Relaxed structures from a DFT study of CHOH adsorbed on Si-terminated tetragonal WSi2(112)

They can include metastable forms and reference structures, such as a clean host or a free molecule. Learned potentials proposed many of the starting structures, and made any amorphous part.

A slab (CH2OSi60W24), relaxed in rev-vdW-DF2 with the first 48 atoms held:
88
Lattice="12.8777 0 0 -3.2607 9.6582 0 0 0 25" pbc="T T F"
Si 3.079 3.092 6
Si 9.518 3.092 6
Si -0.154 6.311 6
Si 6.285 6.311 6
Si 3.051 9.531 6
Si 9.49 9.531 6
Si 5.51 2.3 6.67
Si 11.949 2.3 6.67
Si 2.276 5.519 6.67
Si 8.715 5.519 6.67
Si -0.957 8.739 6.67
Si 5.482 8.739 6.67
W 1.479 1.485 7.322
W 7.918 1.485 7.322
W 4.685 4.705 7.322
W 11.124 4.705 7.322
W 1.451 7.924 7.322
W 7.89 7.924 7.322
Si 3.887 0.671 7.973
Si 10.326 0.671 7.973
Si 0.654 3.89 7.973
Si 7.093 3.89 7.973
Si 3.86 7.109 7.973
Si 10.299 7.109 7.973
Si 3.085 3.098 8.643
Si 9.524 3.098 8.643
Si -0.148 6.317 8.643
Si 6.29 6.317 8.643
Si 3.057 9.537 8.643
Si 9.496 9.537 8.643
W 5.493 2.283 9.294
W 11.932 2.283 9.294
W 2.26 5.503 9.294
W 8.699 5.503 9.294
W -0.973 8.722 9.294
W 5.465 8.722 9.294
Si 1.462 1.468 9.946
Si 7.901 1.468 9.946
Si 4.668 4.688 9.946
Si 11.107 4.688 9.946
Si 1.435 7.907 9.946
Si 7.874 7.907 9.946
Si 3.893 0.676 10.616
Si 10.332 0.676 10.616
Si 0.66 3.896 10.616
Si 7.099 3.896 10.616
Si 3.866 7.115 10.616
Si 10.304 7.115 10.616
W 3.075 3.084 11.272
W 9.529 3.104 11.33
W -0.161 6.311 11.271
W 6.277 6.309 11.273
W 3.045 9.53 11.271
W 9.491 9.522 11.284
Si 5.504 2.292 11.879
Si 11.941 2.292 11.898
Si 2.274 5.521 11.876
Si 8.711 5.511 11.879
Si -0.955 8.727 11.879
Si 5.472 8.729 11.876
Si 1.455 1.464 12.738
Si 7.861 1.455 12.723
Si 11.129 4.728 12.653
Si 7.845 7.913 12.74
Si 4.649 4.687 12.752
Si 1.419 7.911 12.77
W 3.917 0.705 13.184
W 10.354 0.689 13.164
W 0.689 3.913 13.173
W 7.133 3.925 13.188
W 3.889 7.139 13.184
W 10.327 7.138 13.188
Si 3.023 3.092 13.888
Si -0.194 6.304 13.881
Si 6.211 6.332 13.887
Si 2.998 9.539 13.898
Si 9.44 9.53 13.906
Si 9.378 2.95 13.98
Si 8.541 5.809 14.349
Si 11.972 2.417 14.443
Si 5.404 2.533 14.383
Si 2.2 5.69 14.371
Si -1.044 8.949 14.379
Si 5.372 8.982 14.373
C 10.583 3.176 15.551
H 11.062 5.057 15.651
H 10.169 2.41 16.23
O 10.697 4.368 16.252

A slab (CH2OSi60W24), relaxed in rev-vdW-DF2 with the first 48 atoms held:
88
Lattice="12.8777 0 0 -3.2607 9.6582 0 0 0 25" pbc="T T F"
Si 3.079 3.092 6
Si 9.518 3.092 6
Si -0.154 6.311 6
Si 6.285 6.311 6
Si 3.051 9.531 6
Si 9.49 9.531 6
Si 5.51 2.3 6.67
Si 11.949 2.3 6.67
Si 2.276 5.519 6.67
Si 8.715 5.519 6.67
Si -0.957 8.739 6.67
Si 5.482 8.739 6.67
W 1.479 1.485 7.322
W 7.918 1.485 7.322
W 4.685 4.705 7.322
W 11.124 4.705 7.322
W 1.451 7.924 7.322
W 7.89 7.924 7.322
Si 3.887 0.671 7.973
Si 10.326 0.671 7.973
Si 0.654 3.89 7.973
Si 7.093 3.89 7.973
Si 3.86 7.109 7.973
Si 10.299 7.109 7.973
Si 3.085 3.098 8.643
Si 9.524 3.098 8.643
Si -0.148 6.317 8.643
Si 6.29 6.317 8.643
Si 3.057 9.537 8.643
Si 9.496 9.537 8.643
W 5.493 2.283 9.294
W 11.932 2.283 9.294
W 2.26 5.503 9.294
W 8.699 5.503 9.294
W -0.973 8.722 9.294
W 5.465 8.722 9.294
Si 1.462 1.468 9.946
Si 7.901 1.468 9.946
Si 4.668 4.688 9.946
Si 11.107 4.688 9.946
Si 1.435 7.907 9.946
Si 7.874 7.907 9.946
Si 3.893 0.676 10.616
Si 10.332 0.676 10.616
Si 0.66 3.896 10.616
Si 7.099 3.896 10.616
Si 3.866 7.115 10.616
Si 10.304 7.115 10.616
W 3.077 3.095 11.283
W 9.514 3.088 11.273
W -0.153 6.306 11.275
W 6.28 6.309 11.28
W 3.05 9.523 11.273
W 9.488 9.527 11.272
Si 5.502 2.303 11.879
Si 11.937 2.297 11.875
Si 2.271 5.533 11.893
Si 8.711 5.517 11.879
Si -0.954 8.731 11.881
Si 5.472 8.733 11.881
Si 1.461 1.441 12.739
Si 7.915 1.456 12.745
Si 7.891 7.895 12.746
Si 4.667 4.678 12.771
Si 11.109 4.67 12.763
Si 1.443 7.879 12.761
W 3.925 0.695 13.18
W 10.361 0.71 13.183
W 0.674 3.915 13.173
W 7.121 3.926 13.181
W 10.334 7.144 13.178
W 3.895 7.155 13.221
Si 3.087 2.979 13.884
Si 9.523 3.046 13.892
Si -0.148 6.262 13.895
Si 6.309 6.264 13.892
Si 3.073 9.489 13.869
Si 9.505 9.484 13.891
Si -0.696 2.202 14.371
Si 5.798 2.157 14.381
Si 2.534 5.226 14.397
Si 8.95 5.421 14.384
Si -0.752 8.648 14.392
Si 5.75 8.63 14.365
C 3.224 6.535 15.486
H 1.628 7.609 15.776
H 4.115 6.252 16.058
O 2.471 7.425 16.244

A slab (CH2OSi60W24), relaxed in rev-vdW-DF2 with the first 48 atoms held:
88
Lattice="12.8777 0 0 -3.2607 9.6582 0 0 0 25" pbc="T T F"
Si 3.079 3.092 6
Si 9.518 3.092 6
Si -0.154 6.311 6
Si 6.285 6.311 6
Si 3.051 9.531 6
Si 9.49 9.531 6
Si 5.51 2.3 6.67
Si 11.949 2.3 6.67
Si 2.276 5.519 6.67
Si 8.715 5.519 6.67
Si -0.957 8.739 6.67
Si 5.482 8.739 6.67
W 1.479 1.485 7.322
W 7.918 1.485 7.322
W 4.685 4.705 7.322
W 11.124 4.705 7.322
W 1.451 7.924 7.322
W 7.89 7.924 7.322
Si 3.887 0.671 7.973
Si 10.326 0.671 7.973
Si 0.654 3.89 7.973
Si 7.093 3.89 7.973
Si 3.86 7.109 7.973
Si 10.299 7.109 7.973
Si 3.085 3.098 8.643
Si 9.524 3.098 8.643
Si -0.148 6.317 8.643
Si 6.29 6.317 8.643
Si 3.057 9.537 8.643
Si 9.496 9.537 8.643
W 5.493 2.283 9.294
W 11.932 2.283 9.294
W 2.26 5.503 9.294
W 8.699 5.503 9.294
W -0.973 8.722 9.294
W 5.465 8.722 9.294
Si 1.462 1.468 9.946
Si 7.901 1.468 9.946
Si 4.668 4.688 9.946
Si 11.107 4.688 9.946
Si 1.435 7.907 9.946
Si 7.874 7.907 9.946
Si 3.893 0.676 10.616
Si 10.332 0.676 10.616
Si 0.66 3.896 10.616
Si 7.099 3.896 10.616
Si 3.866 7.115 10.616
Si 10.304 7.115 10.616
W 3.092 3.106 11.336
W 9.515 3.083 11.271
W -0.162 6.308 11.272
W 6.28 6.313 11.268
W 3.053 9.524 11.284
W 9.483 9.53 11.27
Si 5.502 2.293 11.898
Si 11.943 2.291 11.881
Si 2.27 5.513 11.881
Si 8.713 5.52 11.875
Si -0.969 8.728 11.877
Si 5.483 8.728 11.879
Si 1.421 1.451 12.725
Si 7.899 1.462 12.736
Si 4.693 4.734 12.662
Si 1.406 7.911 12.746
Si 11.09 4.687 12.756
Si 7.854 7.904 12.766
W 3.911 0.686 13.158
W 10.355 0.7 13.185
W 0.697 3.924 13.192
W 7.13 3.913 13.171
W 3.885 7.144 13.181
W 10.326 7.137 13.185
Si 9.464 3.091 13.885
Si -0.219 6.333 13.885
Si 6.226 6.289 13.893
Si 3.009 9.534 13.903
Si 9.44 9.536 13.894
Si 2.94 2.944 13.98
Si 5.549 2.397 14.431
Si 11.844 2.526 14.386
Si 8.627 5.693 14.369
Si 2.126 5.792 14.358
Si 5.423 8.904 14.383
Si -1.059 8.969 14.378
C 4.141 3.131 15.532
H 3.729 2.355 16.205
O 4.292 4.385 16.158
H 4.242 4.271 17.124

A slab (CH2OSi60W24), relaxed in rev-vdW-DF2 with the first 48 atoms held:
88
Lattice="12.8777 0 0 -3.2607 9.6582 0 0 0 25" pbc="T T F"
Si 3.079 3.092 6
Si 9.518 3.092 6
Si -0.154 6.311 6
Si 6.285 6.311 6
Si 3.051 9.531 6
Si 9.49 9.531 6
Si 5.51 2.3 6.67
Si 11.949 2.3 6.67
Si 2.276 5.519 6.67
Si 8.715 5.519 6.67
Si -0.957 8.739 6.67
Si 5.482 8.739 6.67
W 1.479 1.485 7.322
W 7.918 1.485 7.322
W 4.685 4.705 7.322
W 11.124 4.705 7.322
W 1.451 7.924 7.322
W 7.89 7.924 7.322
Si 3.887 0.671 7.973
Si 10.326 0.671 7.973
Si 0.654 3.89 7.973
Si 7.093 3.89 7.973
Si 3.86 7.109 7.973
Si 10.299 7.109 7.973
Si 3.085 3.098 8.643
Si 9.524 3.098 8.643
Si -0.148 6.317 8.643
Si 6.29 6.317 8.643
Si 3.057 9.537 8.643
Si 9.496 9.537 8.643
W 5.493 2.283 9.294
W 11.932 2.283 9.294
W 2.26 5.503 9.294
W 8.699 5.503 9.294
W -0.973 8.722 9.294
W 5.465 8.722 9.294
Si 1.462 1.468 9.946
Si 7.901 1.468 9.946
Si 4.668 4.688 9.946
Si 11.107 4.688 9.946
Si 1.435 7.907 9.946
Si 7.874 7.907 9.946
Si 3.893 0.676 10.616
Si 10.332 0.676 10.616
Si 0.66 3.896 10.616
Si 7.099 3.896 10.616
Si 3.866 7.115 10.616
Si 10.304 7.115 10.616
W 3.091 3.103 11.317
W 9.517 3.084 11.271
W -0.16 6.307 11.271
W 6.279 6.315 11.272
W 3.055 9.524 11.29
W 9.483 9.53 11.269
Si 5.496 2.295 11.896
Si 11.946 2.291 11.878
Si 2.275 5.513 11.882
Si 8.715 5.522 11.876
Si -0.97 8.729 11.877
Si 5.479 8.731 11.88
Si 7.906 1.465 12.739
Si 4.689 4.72 12.696
Si 1.435 1.458 12.754
Si 11.096 4.682 12.757
Si 1.407 7.907 12.756
Si 7.862 7.905 12.761
W 3.902 0.677 13.148
W 10.354 0.703 13.184
W 0.7 3.919 13.188
W 7.127 3.918 13.167
W 3.886 7.142 13.187
W 10.327 7.138 13.189
Si 3.022 3.013 13.945
Si 9.479 3.091 13.886
Si -0.213 6.326 13.883
Si 6.255 6.3 13.888
Si 3.019 9.534 13.908
Si 9.448 9.537 13.89
Si 5.606 2.332 14.431
Si 11.887 2.481 14.386
Si 8.677 5.638 14.372
Si 2.132 5.77 14.367
Si 5.493 8.828 14.387
Si -1.038 8.951 14.382
C 4.259 3.018 15.608
H 4.45 4.008 16.052
H 3.453 1.339 16.168
O 3.62 2.228 16.562

A slab (CH2OSi60W24), relaxed in rev-vdW-DF2 with the first 48 atoms held:
88
Lattice="12.8777 0 0 -3.2607 9.6582 0 0 0 25" pbc="T T F"
Si 3.079 3.092 6
Si 9.518 3.092 6
Si -0.154 6.311 6
Si 6.285 6.311 6
Si 3.051 9.531 6
Si 9.49 9.531 6
Si 5.51 2.3 6.67
Si 11.949 2.3 6.67
Si 2.276 5.519 6.67
Si 8.715 5.519 6.67
Si -0.957 8.739 6.67
Si 5.482 8.739 6.67
W 1.479 1.485 7.322
W 7.918 1.485 7.322
W 4.685 4.705 7.322
W 11.124 4.705 7.322
W 1.451 7.924 7.322
W 7.89 7.924 7.322
Si 3.887 0.671 7.973
Si 10.326 0.671 7.973
Si 0.654 3.89 7.973
Si 7.093 3.89 7.973
Si 3.86 7.109 7.973
Si 10.299 7.109 7.973
Si 3.085 3.098 8.643
Si 9.524 3.098 8.643
Si -0.148 6.317 8.643
Si 6.29 6.317 8.643
Si 3.057 9.537 8.643
Si 9.496 9.537 8.643
W 5.493 2.283 9.294
W 11.932 2.283 9.294
W 2.26 5.503 9.294
W 8.699 5.503 9.294
W -0.973 8.722 9.294
W 5.465 8.722 9.294
Si 1.462 1.468 9.946
Si 7.901 1.468 9.946
Si 4.668 4.688 9.946
Si 11.107 4.688 9.946
Si 1.435 7.907 9.946
Si 7.874 7.907 9.946
Si 3.893 0.676 10.616
Si 10.332 0.676 10.616
Si 0.66 3.896 10.616
Si 7.099 3.896 10.616
Si 3.866 7.115 10.616
Si 10.304 7.115 10.616
W 3.073 3.093 11.276
W 9.513 3.089 11.272
W -0.151 6.308 11.282
W 6.278 6.31 11.273
W 3.047 9.527 11.278
W 9.487 9.528 11.272
Si 5.502 2.303 11.879
Si 11.944 2.289 11.873
Si 2.285 5.521 11.887
Si 8.715 5.515 11.879
Si -0.951 8.731 11.881
Si 5.479 8.723 11.881
Si 7.889 1.488 12.743
Si 1.443 1.467 12.754
Si 4.641 4.698 12.79
Si 11.083 4.69 12.753
Si 1.43 7.904 12.766
Si 7.86 7.916 12.754
W 3.923 0.702 13.185
W 10.366 0.707 13.181
W 0.679 3.9 13.165
W 7.125 3.924 13.178
W 3.895 7.149 13.231
W 10.336 7.142 13.181
Si 3.036 3.101 13.89
Si 9.468 3.108 13.893
Si -0.225 6.322 13.891
Si 6.25 6.329 13.882
Si 9.438 9.54 13.887
Si 3.016 9.565 13.875
Si 5.425 2.515 14.388
Si 11.844 2.537 14.369
Si 2.05 5.681 14.4
Si 8.613 5.754 14.388
Si -1.081 8.995 14.384
Si 5.379 9.011 14.365
C 3.201 6.593 15.499
H 3.993 6.011 15.981
H 1.995 8.036 16.019
O 2.796 7.603 16.376
